Relaxed surfaces of Mn16Be8Si23Al (P4mm)

Miller indices refer to the conventional cell with roughly a = 8.3 Å, c = 7.4 Å. A slab's termination, or an adsorbate's site, needn't be the most stable one. Unless it was free, the lattice is the bulk crystal's, which may come from another functional.

A (100) slab (2 Al, 16 Be, 32 Mn and 46 Si atoms), relaxed in r2SCAN with the first 48 atoms held:
96
Lattice="7.4151 0 0 0 8.2708 0 0 0 28.7723" pbc="T T F"
Be 1.237 0 11.29
Mn 3.726 0 11.255
Si 6.373 0 11.299
Si 4.923 2.049 11.312
Mn 0.007 2.075 11.286
Si 2.402 2.075 11.287
Be 1.216 4.135 11.287
Mn 3.766 4.135 11.287
Si 6.337 4.135 11.294
Mn 0.007 6.195 11.286
Si 2.402 6.196 11.287
Si 4.923 6.222 11.312
Mn 0.051 0 13.362
Si 2.414 0 13.362
Al 4.939 0 13.362
Be 1.237 2.072 13.362
Mn 3.726 2.106 13.362
Si 6.373 2.062 13.362
Mn 0 4.135 13.362
Si 2.402 4.135 13.362
Si 4.93 4.135 13.362
Be 1.237 6.199 13.362
Mn 3.726 6.164 13.362
Si 6.373 6.208 13.362
Be 1.237 0 15.434
Si 6.373 0 15.424
Si 4.923 2.049 15.411
Mn 0.007 2.075 15.437
Si 2.402 2.075 15.436
Be 1.216 4.135 15.436
Mn 3.766 4.135 15.436
Si 6.337 4.135 15.429
Mn 0.007 6.195 15.437
Si 2.402 6.196 15.436
Si 4.923 6.222 15.411
Mn 3.726 0 15.468
Mn 0 0 17.497
Si 2.402 0 17.497
Si 4.93 0 17.497
Be 1.216 2.074 17.497
Mn 3.766 2.074 17.497
Si 6.337 2.068 17.497
Si 2.408 4.135 17.497
Si 4.929 4.135 17.497
Mn 7.41 4.135 17.497
Be 1.216 6.197 17.497
Mn 3.766 6.196 17.497
Si 6.337 6.203 17.497
Si 6.319 0 7.089
Si 4.913 2.068 7.092
Si 6.319 4.135 7.089
Si 4.913 6.202 7.092
Mn 0.008 2.068 7.17
Mn 0.008 6.203 7.17
Be 1.263 0 7.258
Mn 3.728 0 7.26
Si 2.395 2.067 7.292
Be 1.263 4.135 7.262
Mn 3.726 4.135 7.261
Si 2.395 6.204 7.292
Si 4.946 0 9.217
Mn 7.391 0 9.21
Be 1.169 2.072 9.248
Mn 3.786 2.071 9.241
Si 6.319 2.068 9.209
Si 4.946 4.135 9.216
Mn 7.389 4.135 9.212
Be 1.169 6.199 9.248
Mn 3.786 6.2 9.241
Si 6.319 6.203 9.209
Si 2.422 0 9.263
Si 2.426 4.135 9.268
Be 1.188 0 19.537
Mn 3.76 0 19.527
Si 2.426 2.072 19.513
Be 1.161 4.135 19.514
Mn 3.79 4.135 19.533
Si 2.426 6.199 19.513
Si 6.336 0 19.607
Si 4.942 2.05 19.598
Mn 7.395 2.071 19.571
Si 6.315 4.135 19.574
Si 4.942 6.221 19.598
Mn 7.395 6.2 19.571
Si 2.422 0 21.491
Be 1.267 2.08 21.507
Mn 3.689 2.124 21.538
Si 2.379 4.135 21.451
Mn 3.689 6.147 21.538
Be 1.267 6.191 21.507
Mn 0.076 0 21.632
Mn 0.011 4.135 21.605
Si 6.344 2.064 21.715
Si 4.93 4.135 21.673
Si 6.344 6.206 21.715
Al 4.934 0 21.828

A (100) slab (2 Al, 16 Be, 32 Mn and 46 Si atoms), relaxed in r2SCAN with the first 48 atoms held:
96
Lattice="7.4151 0 0 0 8.2708 0 0 0 28.7924" pbc="T T F"
Mn 0.051 0 11.275
Si 2.414 0 11.275
Al 4.939 0 11.275
Be 1.237 2.072 11.275
Mn 3.726 2.106 11.275
Si 6.373 2.062 11.275
Mn 0 4.135 11.275
Si 2.402 4.135 11.275
Si 4.93 4.135 11.275
Be 1.237 6.199 11.275
Mn 3.726 6.164 11.275
Si 6.373 6.208 11.275
Be 1.237 0 13.347
Si 6.373 0 13.338
Si 4.923 2.049 13.325
Be 1.216 4.135 13.35
Mn 3.766 4.135 13.35
Si 6.337 4.135 13.343
Si 4.923 6.222 13.325
Mn 3.726 0 13.382
Mn 0.007 2.075 13.351
Si 2.402 2.075 13.35
Mn 0.007 6.195 13.351
Si 2.402 6.196 13.35
Mn 0 0 15.411
Si 2.402 0 15.411
Si 4.93 0 15.411
Be 1.216 2.074 15.411
Mn 3.766 2.074 15.411
Si 6.337 2.068 15.411
Si 2.408 4.135 15.411
Si 4.929 4.135 15.411
Mn 7.41 4.135 15.411
Be 1.216 6.197 15.411
Mn 3.766 6.196 15.411
Si 6.337 6.203 15.411
Mn 3.726 0 17.44
Be 1.237 0 17.474
Si 6.373 0 17.484
Si 4.923 2.049 17.497
Mn 0.007 2.075 17.471
Si 2.402 2.075 17.471
Be 1.216 4.135 17.472
Mn 3.766 4.135 17.472
Si 6.337 4.135 17.478
Mn 0.007 6.195 17.471
Si 2.402 6.196 17.471
Si 4.923 6.222 17.497
Mn 0.005 0 7.142
Si 4.913 0 7.075
Si 6.312 2.068 7.083
Mn 0.005 4.135 7.146
Si 4.914 4.135 7.076
Si 6.312 6.202 7.083
Be 1.262 2.07 7.231
Mn 3.731 2.071 7.234
Be 1.262 6.201 7.231
Mn 3.731 6.199 7.234
Si 2.392 0 7.257
Si 2.396 4.135 7.273
Be 1.195 0 9.229
Mn 3.749 0 9.184
Si 6.349 0 9.189
Si 4.938 2.05 9.217
Si 2.422 2.073 9.24
Mn 7.401 2.075 9.186
Be 1.168 4.135 9.229
Mn 3.789 4.135 9.215
Si 6.315 4.135 9.184
Si 2.422 6.197 9.24
Si 4.938 6.221 9.217
Mn 7.401 6.196 9.186
Si 2.432 0 19.514
Be 1.196 2.071 19.517
Mn 3.743 2.103 19.529
Si 2.421 4.135 19.508
Be 1.196 6.199 19.517
Mn 3.743 6.168 19.529
Mn 0.032 0 19.562
Al 4.952 0 19.555
Si 6.353 2.064 19.566
Si 4.945 4.135 19.553
Mn 7.394 4.135 19.559
Si 6.353 6.207 19.566
Be 1.274 0 21.529
Si 2.388 2.087 21.491
Be 1.254 4.135 21.532
Mn 3.739 4.135 21.524
Si 2.388 6.183 21.491
Mn 3.683 0 21.577
Si 4.908 2.042 21.646
Mn 0.012 2.079 21.616
Mn 0.012 6.192 21.616
Si 4.908 6.229 21.646
Si 6.352 0 21.678
Si 6.302 4.135 21.672

A (001) slab (2 Al, 16 Be, 32 Mn and 46 Si atoms), relaxed in r2SCAN with the first 32 atoms held:
96
Lattice="8.2708 0 0 0 8.2708 0 0 0 27.7125" pbc="T T F"
Mn 2.106 0 11.944
Mn 6.164 0 11.944
Mn 0 2.106 11.944
Mn 0 6.164 11.944
Mn 4.135 2.074 11.984
Mn 2.074 4.135 11.984
Mn 6.196 4.135 11.984
Mn 4.135 6.196 11.984
Si 4.135 0 13.148
Si 2.049 2.049 13.141
Si 6.222 2.049 13.141
Si 0 4.135 13.148
Si 4.135 4.135 13.147
Si 2.049 6.222 13.141
Si 6.222 6.222 13.141
Al 0 0 13.157
Si 2.062 0 14.59
Si 6.208 0 14.59
Si 0 2.062 14.59
Si 4.135 2.068 14.555
Si 2.068 4.135 14.555
Si 6.203 4.135 14.555
Si 0 6.208 14.59
Si 4.135 6.203 14.555
Mn 4.135 0 15.633
Mn 2.075 2.075 15.641
Mn 6.195 2.075 15.641
Mn 0 4.135 15.633
Mn 4.135 4.135 15.628
Mn 2.075 6.195 15.641
Mn 6.195 6.195 15.641
Mn 0 0 15.684
Si 2.061 0 7.267
Si 6.21 0 7.267
Si 0 2.061 7.267
Si 4.135 2.067 7.254
Si 2.067 4.135 7.254
Si 6.204 4.135 7.254
Si 0 6.21 7.267
Si 4.135 6.204 7.254
Mn 0 0 8.28
Mn 4.135 0 8.255
Mn 2.069 2.069 8.258
Mn 6.202 2.069 8.258
Mn 0 4.135 8.255
Mn 4.135 4.135 8.257
Mn 2.069 6.202 8.258
Mn 6.202 6.202 8.258
Be 2.075 0 9.487
Be 6.196 0 9.487
Be 0 2.075 9.487
Be 4.135 2.073 9.476
Be 2.073 4.135 9.476
Be 6.198 4.135 9.476
Be 0 6.196 9.487
Be 4.135 6.198 9.476
Si 0 0 10.64
Si 4.135 0 10.631
Si 2.072 2.072 10.632
Si 6.198 2.072 10.632
Si 0 4.135 10.631
Si 4.135 4.135 10.639
Si 2.072 6.198 10.632
Si 6.198 6.198 10.632
Be 4.135 2.077 16.838
Be 2.077 4.135 16.838
Be 6.193 4.135 16.838
Be 4.135 6.193 16.838
Be 2.074 0 16.856
Be 6.197 0 16.856
Be 0 2.074 16.856
Be 0 6.197 16.856
Si 0 0 18.023
Si 4.135 0 18.03
Si 2.074 2.074 18.022
Si 6.196 2.074 18.022
Si 0 4.135 18.03
Si 4.135 4.135 18.041
Si 2.074 6.196 18.022
Si 6.196 6.196 18.022
Mn 2.087 0 19.302
Mn 6.184 0 19.302
Mn 0 2.087 19.302
Mn 0 6.184 19.302
Mn 4.135 2.067 19.39
Mn 2.067 4.135 19.39
Mn 6.204 4.135 19.39
Mn 4.135 6.204 19.39
Si 4.135 0 20.531
Si 2.021 2.021 20.497
Si 6.25 2.021 20.497
Si 0 4.135 20.531
Si 4.135 4.135 20.519
Si 2.021 6.25 20.497
Si 6.25 6.25 20.497
Al 0 0 20.585
